Relaxed structures from a DFT study of a free-standing (101) film of 12 cation layers cut from non-polar orthorhombic (Pbcn) Hf0.5Zr0.5O2; indexed on a 4.9 × 5.7 × 5.2 Å cell, Hf and Zr in alternate planes, bare

They can include metastable forms, forms that only their symmetry keeps from distorting, and reference structures, such as a clean host or a free molecule. Many lattices were held, and may come from another functional. Learned potentials proposed many of the starting structures, and made any amorphous part.

A film (12 Hf, 48 O and 12 Zr atoms), relaxed in r2SCAN+rVV10:
72
Lattice="5.6945 0 0 0 7.185 0 0 0 34.2" pbc="T T F"
O 0.599 0.259 7.005
O 5.565 3.978 7.41
O 3.128 6.35 7.389
Hf 0.802 2.104 7.735
O 2.374 3.619 7.669
Zr 1.242 5.643 7.721
O 4.702 1.874 8.662
Zr 3.987 3.92 8.827
Hf 3.739 0.081 9.043
O 1.998 1.32 9.103
O 5.191 5.763 9.305
O 2.279 5.657 9.55
O 0.526 3.463 10.453
O 3.343 3.343 10.734
Hf 0.896 5.382 11.024
O 3.406 0.482 11.089
Zr 1.664 1.899 11.068
O 0.533 0.235 11.331
O 4.986 5.368 12.367
O 2.162 5.143 12.578
Zr 4.562 0.234 12.703
Hf 3.825 3.746 12.69
O 5.17 2.22 13.018
O 2.306 2.277 13.002
O 0.545 0.072 14.192
O 3.401 7.088 14.366
Hf 1.011 2.04 14.585
Zr 1.757 5.661 14.557
O 3.43 4.223 14.683
O 0.582 4.035 14.908
O 5.073 1.947 15.961
O 2.235 1.771 16.177
Hf 3.864 0.351 16.327
Zr 4.604 3.969 16.306
O 2.29 6.076 16.54
O 5.126 5.962 16.68
O 0.572 3.831 17.775
O 3.424 3.665 17.947
Hf 1.047 5.8 18.133
Zr 1.784 2.249 18.189
O 3.461 0.822 18.303
O 0.626 0.609 18.495
O 5.144 5.708 19.575
O 2.304 5.56 19.713
Zr 4.679 0.54 19.896
Hf 3.915 4.104 19.895
O 5.176 2.543 20.243
O 2.282 2.712 20.172
O 0.571 0.425 21.441
O 3.437 0.322 21.502
Zr 1.879 6.055 21.703
Hf 1.02 2.418 21.812
O 3.552 4.646 21.841
O 0.686 4.464 22.121
O 5.026 2.441 23.081
O 2.132 2.057 23.448
Zr 4.755 4.563 23.445
Hf 3.822 0.858 23.452
O 2.397 6.346 23.687
O 5.042 6.505 24.267
O 3.432 4.094 24.936
O 0.585 4.068 25.047
O 3.66 1.303 25.421
Hf 1.907 5.703 25.603
Zr 1.857 2.426 25.692
O 1.274 0.44 25.787
Zr 5.054 0.24 26.408
Hf 4.635 4.048 26.623
O 3.518 5.988 26.767
O 5.645 2.276 26.917
O 0.31 5.609 27.018
O 2.835 3.263 27.195

A film (12 Hf, 48 O and 12 Zr atoms), relaxed in r2SCAN+rVV10:
72
Lattice="5.6945 0 0 0 7.185 0 0 0 34" pbc="T T F"
O 2.374 7.073 7.014
O 5.476 6.925 7.102
O 0.32 3.448 7.238
Hf 0.854 1.445 7.43
O 2.998 4.251 7.499
Zr 1.223 5.347 7.576
Hf 3.756 7.091 8.604
O 4.982 1.574 8.701
O 2.266 1.637 8.795
Zr 4.294 3.554 8.813
O 5.096 5.472 9.137
O 2.096 5.885 9.304
O 0.52 3.446 10.349
O 3.338 3.387 10.597
O 3.46 0.444 10.744
Zr 1.728 1.862 10.796
Hf 0.885 5.384 10.865
O 0.546 0.245 11.131
O 4.974 5.384 12.181
Zr 4.511 0.253 12.437
O 2.155 5.156 12.398
Hf 3.815 3.765 12.557
O 2.294 2.241 12.754
O 5.11 2.212 12.849
O 0.505 0.076 13.976
O 3.373 7.082 14.135
Hf 0.993 2.033 14.35
Zr 1.706 5.678 14.37
O 3.374 4.21 14.517
O 0.539 4.03 14.667
O 5.072 1.944 15.761
O 2.22 1.77 15.948
Hf 3.853 0.348 16.088
Zr 4.598 3.957 16.11
O 2.267 6.091 16.334
O 5.118 5.959 16.454
O 0.565 3.832 17.559
O 3.408 3.667 17.739
Hf 1.026 5.804 17.928
Zr 1.775 2.242 17.96
O 3.451 0.823 18.074
O 0.611 0.611 18.291
O 5.116 5.709 19.356
O 2.28 5.563 19.505
Zr 4.652 0.544 19.679
Hf 3.887 4.105 19.691
O 5.147 2.545 20.036
O 2.257 2.709 19.953
O 0.544 0.427 21.229
O 3.413 0.323 21.288
Zr 1.853 6.059 21.496
Hf 0.998 2.418 21.596
O 3.525 4.647 21.635
O 0.66 4.465 21.906
O 5.006 2.442 22.872
Hf 3.8 0.86 23.238
O 2.111 2.061 23.234
Zr 4.734 4.563 23.235
O 2.37 6.352 23.477
O 5.017 6.506 24.054
O 3.408 4.098 24.727
O 0.563 4.071 24.838
O 3.637 1.305 25.208
Hf 1.883 5.709 25.393
Zr 1.835 2.43 25.481
O 1.248 0.446 25.575
Zr 5.029 0.247 26.2
Hf 4.611 4.053 26.414
O 3.493 5.993 26.559
O 5.621 2.281 26.71
O 0.286 5.615 26.807
O 2.813 3.264 26.986

A film (12 Hf, 48 O and 12 Zr atoms), relaxed in r2SCAN+rVV10:
72
Lattice="5.6945 0 0 0 7.185 0 0 0 33.9" pbc="T T F"
O 2.864 6.517 7.01
O 5.354 4.205 7.166
O 0.004 0.406 7.27
O 2.13 3.793 7.388
Zr 1.025 5.818 7.525
Hf 0.598 2.422 7.823
O 4.373 2.185 8.404
Hf 3.805 0.226 8.524
Zr 3.727 4.127 8.547
O 1.991 1.31 8.77
O 5.07 5.79 9.145
O 2.218 5.723 9.257
O 0.624 3.33 9.864
O 3.279 3.445 10.496
O 3.539 0.563 10.693
Zr 1.808 1.789 10.745
Hf 0.866 5.287 10.709
O 0.641 0.156 11.088
O 4.979 5.335 12.059
O 2.104 5.116 12.297
Zr 4.61 0.229 12.364
Hf 3.785 3.747 12.441
O 2.323 2.233 12.716
O 5.178 2.236 12.679
O 0.523 0.095 13.903
O 3.413 7.07 14.026
Hf 0.994 2.066 14.273
Zr 1.733 5.686 14.259
O 3.389 4.23 14.415
O 0.552 4.055 14.595
O 5.057 1.967 15.649
O 2.222 1.776 15.859
Hf 3.856 0.361 15.993
Zr 4.598 3.986 16.015
O 2.28 6.102 16.235
O 5.122 5.979 16.375
O 0.572 3.843 17.466
O 3.415 3.681 17.647
Hf 1.041 5.814 17.831
Zr 1.786 2.256 17.876
O 3.466 0.838 17.98
O 0.626 0.622 18.196
O 5.135 5.72 19.267
O 2.297 5.575 19.41
Zr 4.667 0.554 19.584
Hf 3.905 4.117 19.597
O 5.165 2.556 19.939
O 2.274 2.721 19.864
O 0.56 0.438 21.135
O 3.429 0.335 21.194
Zr 1.868 6.071 21.399
Hf 1.012 2.429 21.504
O 3.542 4.658 21.54
O 0.676 4.477 21.813
O 5.02 2.454 22.777
Hf 3.815 0.871 23.144
O 2.126 2.071 23.141
Zr 4.75 4.575 23.141
O 2.387 6.362 23.382
O 5.034 6.518 23.961
O 3.424 4.109 24.631
O 0.579 4.082 24.742
O 3.653 1.316 25.113
Hf 1.9 5.719 25.298
Zr 1.851 2.44 25.387
O 1.266 0.455 25.483
Zr 5.046 0.256 26.104
Hf 4.627 4.063 26.318
O 3.51 6.003 26.464
O 5.637 2.292 26.614
O 0.303 5.624 26.711
O 2.828 3.276 26.89
